Relaxed structures from a DFT study of Ir on Rh's site in Rh (Fm-3m)

They can include metastable forms and reference structures, such as a clean host or a free molecule. Learned potentials proposed many of the starting structures, and made any amorphous part.

A periodic cell (IrRh215), relaxed in r2SCAN:
216
Lattice="0 11.4064 11.4064 11.4064 0 11.4064 11.4064 11.4064 0" pbc="T T T"
Ir 0 0 0
Rh 1.898 1.898 0
Rh 3.804 3.804 0
Rh 5.703 5.703 0
Rh 7.602 7.602 0
Rh 9.508 9.508 0
Rh 1.898 0 1.898
Rh 0 1.898 1.898
Rh 3.802 1.901 1.901
Rh 1.901 3.802 1.901
Rh 5.703 3.802 1.901
Rh 3.802 5.703 1.901
Rh 7.604 5.703 1.901
Rh 5.703 7.604 1.901
Rh 9.505 7.604 1.901
Rh 7.604 9.505 1.901
Rh 11.406 9.508 1.898
Rh 9.508 11.406 1.898
Rh 3.804 0 3.804
Rh 1.901 1.901 3.802
Rh 5.703 1.901 3.802
Rh 0 3.804 3.804
Rh 3.802 3.802 3.802
Rh 7.604 3.802 3.802
Rh 1.901 5.703 3.802
Rh 5.703 5.703 3.802
Rh 9.505 5.703 3.802
Rh 3.802 7.604 3.802
Rh 7.604 7.604 3.802
Rh 11.406 7.602 3.804
Rh 5.703 9.505 3.802
Rh 9.505 9.505 3.802
Rh 13.307 9.505 3.802
Rh 7.602 11.406 3.804
Rh 11.406 11.406 3.809
Rh 9.505 13.307 3.802
Rh 5.703 0 5.703
Rh 3.802 1.901 5.703
Rh 7.604 1.901 5.703
Rh 1.901 3.802 5.703
Rh 5.703 3.802 5.703
Rh 9.505 3.802 5.703
Rh 0 5.703 5.703
Rh 3.802 5.703 5.703
Rh 7.604 5.703 5.703
Rh 11.406 5.703 5.703
Rh 1.901 7.604 5.703
Rh 5.703 7.604 5.703
Rh 9.505 7.604 5.703
Rh 13.308 7.604 5.703
Rh 3.802 9.505 5.703
Rh 7.604 9.505 5.703
Rh 11.406 9.505 5.703
Rh 15.208 9.505 5.703
Rh 5.703 11.406 5.703
Rh 9.505 11.406 5.703
Rh 13.308 11.406 5.703
Rh 7.604 13.308 5.703
Rh 11.406 13.308 5.703
Rh 9.505 15.208 5.703
Rh 7.602 0 7.602
Rh 5.703 1.901 7.604
Rh 9.505 1.901 7.604
Rh 3.802 3.802 7.604
Rh 7.604 3.802 7.604
Rh 11.406 3.804 7.602
Rh 1.901 5.703 7.604
Rh 5.703 5.703 7.604
Rh 9.505 5.703 7.604
Rh 13.308 5.703 7.604
Rh 0 7.602 7.602
Rh 3.802 7.604 7.604
Rh 7.604 7.604 7.604
Rh 11.406 7.604 7.604
Rh 15.209 7.604 7.604
Rh 1.901 9.505 7.604
Rh 5.703 9.505 7.604
Rh 9.505 9.505 7.604
Rh 13.308 9.505 7.604
Rh 17.11 9.505 7.604
Rh 3.804 11.406 7.602
Rh 7.604 11.406 7.604
Rh 11.406 11.406 7.604
Rh 15.209 11.406 7.604
Rh 5.703 13.308 7.604
Rh 9.505 13.308 7.604
Rh 13.308 13.308 7.604
Rh 7.604 15.209 7.604
Rh 11.406 15.209 7.604
Rh 9.505 17.11 7.604
Rh 9.508 0 9.508
Rh 7.604 1.901 9.505
Rh 11.406 1.898 9.508
Rh 5.703 3.802 9.505
Rh 9.505 3.802 9.505
Rh 13.307 3.802 9.505
Rh 3.802 5.703 9.505
Rh 7.604 5.703 9.505
Rh 11.406 5.703 9.505
Rh 15.208 5.703 9.505
Rh 1.901 7.604 9.505
Rh 5.703 7.604 9.505
Rh 9.505 7.604 9.505
Rh 13.308 7.604 9.505
Rh 17.11 7.604 9.505
Rh 0 9.508 9.508
Rh 3.802 9.505 9.505
Rh 7.604 9.505 9.505
Rh 11.406 9.505 9.505
Rh 15.208 9.505 9.505
Rh 19.011 9.505 9.505
Rh 1.898 11.406 9.508
Rh 5.703 11.406 9.505
Rh 9.505 11.406 9.505
Rh 13.307 11.406 9.505
Rh 17.11 11.406 9.505
Rh 3.802 13.307 9.505
Rh 7.604 13.308 9.505
Rh 11.406 13.307 9.505
Rh 15.208 13.308 9.505
Rh 5.703 15.208 9.505
Rh 9.505 15.208 9.505
Rh 13.308 15.208 9.505
Rh 7.604 17.11 9.505
Rh 11.406 17.11 9.505
Rh 9.505 19.011 9.505
Rh 9.508 1.898 11.406
Rh 7.602 3.804 11.406
Rh 11.406 3.809 11.406
Rh 5.703 5.703 11.406
Rh 9.505 5.703 11.406
Rh 13.308 5.703 11.406
Rh 3.804 7.602 11.406
Rh 7.604 7.604 11.406
Rh 11.406 7.604 11.406
Rh 15.209 7.604 11.406
Rh 1.898 9.508 11.406
Rh 5.703 9.505 11.406
Rh 9.505 9.505 11.406
Rh 13.307 9.505 11.406
Rh 17.11 9.505 11.406
Rh 3.809 11.406 11.406
Rh 7.604 11.406 11.406
Rh 11.406 11.406 11.406
Rh 15.208 11.406 11.406
Rh 19.004 11.406 11.406
Rh 5.703 13.308 11.406
Rh 9.505 13.307 11.406
Rh 13.307 13.307 11.406
Rh 17.11 13.308 11.406
Rh 7.604 15.209 11.406
Rh 11.406 15.208 11.406
Rh 15.209 15.209 11.406
Rh 9.505 17.11 11.406
Rh 13.308 17.11 11.406
Rh 11.406 19.004 11.406
Rh 9.505 3.802 13.307
Rh 7.604 5.703 13.308
Rh 11.406 5.703 13.308
Rh 5.703 7.604 13.308
Rh 9.505 7.604 13.308
Rh 13.308 7.604 13.308
Rh 3.802 9.505 13.307
Rh 7.604 9.505 13.308
Rh 11.406 9.505 13.307
Rh 15.208 9.505 13.308
Rh 5.703 11.406 13.308
Rh 9.505 11.406 13.307
Rh 13.307 11.406 13.307
Rh 17.11 11.406 13.308
Rh 7.604 13.308 13.308
Rh 11.406 13.307 13.307
Rh 15.208 13.308 13.308
Rh 19.011 13.307 13.307
Rh 9.505 15.208 13.308
Rh 13.308 15.208 13.308
Rh 17.11 15.208 13.308
Rh 11.406 17.11 13.308
Rh 15.208 17.11 13.308
Rh 13.307 19.011 13.307
Rh 9.505 5.703 15.208
Rh 7.604 7.604 15.209
Rh 11.406 7.604 15.209
Rh 5.703 9.505 15.208
Rh 9.505 9.505 15.208
Rh 13.308 9.505 15.208
Rh 7.604 11.406 15.209
Rh 11.406 11.406 15.208
Rh 15.209 11.406 15.209
Rh 9.505 13.308 15.208
Rh 13.308 13.308 15.208
Rh 17.11 13.308 15.208
Rh 11.406 15.209 15.209
Rh 15.209 15.209 15.209
Rh 19.011 15.209 15.209
Rh 13.308 17.11 15.208
Rh 17.11 17.11 15.209
Rh 15.209 19.011 15.209
Rh 9.505 7.604 17.11
Rh 7.604 9.505 17.11
Rh 11.406 9.505 17.11
Rh 9.505 11.406 17.11
Rh 13.308 11.406 17.11
Rh 11.406 13.308 17.11
Rh 15.208 13.308 17.11
Rh 13.308 15.208 17.11
Rh 17.11 15.209 17.11
Rh 15.209 17.11 17.11
Rh 19.011 17.11 17.11
Rh 17.11 19.011 17.11
Rh 9.505 9.505 19.011
Rh 11.406 11.406 19.004
Rh 13.307 13.307 19.011
Rh 15.209 15.209 19.011
Rh 17.11 17.11 19.011
Rh 19.011 19.011 19.011
